Relaxed crystal structures

KBaAg5Al5 (Amm2), relaxed in r2SCAN:
{"group": "Amm2", "cell": {"a": 5.483, "b": 11.079, "c": 8.725}, "sites": [["K", "2a", 0, 0, 0], ["Ba", "2b", 0.5, 0, 0.3313], ["Ag", "2b", 0.5, 0, 0.7279], ["Ag", "4d", 0, 0.196, 0.4097], ["Ag", "4e", 0.5, 0.2038, 0.9513], ["Al", "2a", 0, 0, 0.5957], ["Al", "8f", 0.251, 0.2049, 0.6825]]}

Ba3Al2Ge2 (Immm), relaxed in r2SCAN:
{"group": "Immm", "cell": {"a": 4.35, "b": 5.166, "c": 20.011}, "sites": [["Ba", "2a", 0, 0, 0], ["Ba", "4j", 0.5, 0, 0.1839], ["Al", "4i", 0, 0, 0.4354], ["Ge", "4j", 0.5, 0, 0.3652]]}

Ba3Al2Si2 (Immm), relaxed in r2SCAN:
{"group": "Immm", "cell": {"a": 4.31, "b": 5.151, "c": 19.966}, "sites": [["Ba", "2a", 0, 0, 0], ["Ba", "4j", 0.5, 0, 0.1845], ["Al", "4i", 0, 0, 0.4348], ["Si", "4j", 0.5, 0, 0.3668]]}

Ba3Al2Si2 (Immm), relaxed in PBEsol:
{"group": "Immm", "cell": {"a": 4.252, "b": 5.005, "c": 19.842}, "sites": [["Ba", "2a", 0, 0, 0], ["Ba", "4j", 0.5, 0, 0.1861], ["Al", "4i", 0, 0, 0.4342], ["Si", "4j", 0.5, 0, 0.3657]]}

BaSr2Al2Si2 (Immm), relaxed in r2SCAN:
{"group": "Immm", "cell": {"a": 4.254, "b": 5.015, "c": 19.211}, "sites": [["Ba", "2a", 0, 0, 0], ["Sr", "4j", 0.5, 0, 0.1857], ["Al", "4i", 0, 0, 0.4316], ["Si", "4j", 0.5, 0, 0.3596]]}

Ba3Al3Si (Imm2), relaxed in r2SCAN:
{"group": "Imm2", "cell": {"a": 4.438, "b": 5.129, "c": 20.58}, "sites": [["Ba", "2a", 0, 0, 0], ["Ba", "2b", 0, 0.5, 0.6893], ["Ba", "2b", 0, 0.5, 0.3224], ["Al", "2a", 0, 0, 0.4374], ["Al", "2a", 0, 0, 0.5655], ["Al", "2b", 0, 0.5, 0.1339], ["Si", "2b", 0, 0.5, 0.8707]]}

BaLa2Al2Si2 (Immm), relaxed in r2SCAN:
{"group": "Immm", "cell": {"a": 4.192, "b": 4.807, "c": 19.219}, "sites": [["Ba", "2a", 0, 0, 0], ["La", "4j", 0.5, 0, 0.1873], ["Al", "4i", 0, 0, 0.4289], ["Si", "4j", 0.5, 0, 0.3537]]}

BaLa2Al2Si2 (Imm2), relaxed in r2SCAN:
{"group": "Imm2", "cell": {"a": 4.176, "b": 4.627, "c": 19.909}, "sites": [["La", "2a", 0, 0, 0], ["La", "2b", 0, 0.5, 0.6733], ["Ba", "2b", 0, 0.5, 0.3073], ["Al", "2a", 0, 0, 0.4329], ["Al", "2a", 0, 0, 0.5608], ["Si", "2b", 0, 0.5, 0.1313], ["Si", "2b", 0, 0.5, 0.867]]}

BaLa2Al2Ge2 (Imm2), relaxed in r2SCAN:
{"group": "Imm2", "cell": {"a": 4.203, "b": 4.655, "c": 20.021}, "sites": [["La", "2a", 0, 0, 0], ["La", "2b", 0, 0.5, 0.6721], ["Ba", "2b", 0, 0.5, 0.3081], ["Al", "2a", 0, 0, 0.4333], ["Al", "2a", 0, 0, 0.56], ["Ge", "2b", 0, 0.5, 0.1333], ["Ge", "2b", 0, 0.5, 0.8653]]}

BaLa3Al4Ge2 (Amm2), relaxed in r2SCAN:
{"group": "Amm2", "cell": {"a": 4.305, "b": 4.585, "c": 27.681}, "sites": [["Ba", "2b", 0.5, 0, 0.9579], ["La", "2a", 0, 0, 0.0934], ["La", "2b", 0.5, 0, 0.2357], ["La", "2a", 0, 0, 0.36], ["Ge", "2a", 0, 0, 0.4994], ["Al", "2b", 0.5, 0, 0.5485], ["Al", "2b", 0.5, 0, 0.6401], ["Al", "2a", 0, 0, 0.6867], ["Al", "2a", 0, 0, 0.7788], ["Ge", "2b", 0.5, 0, 0.8314]]}
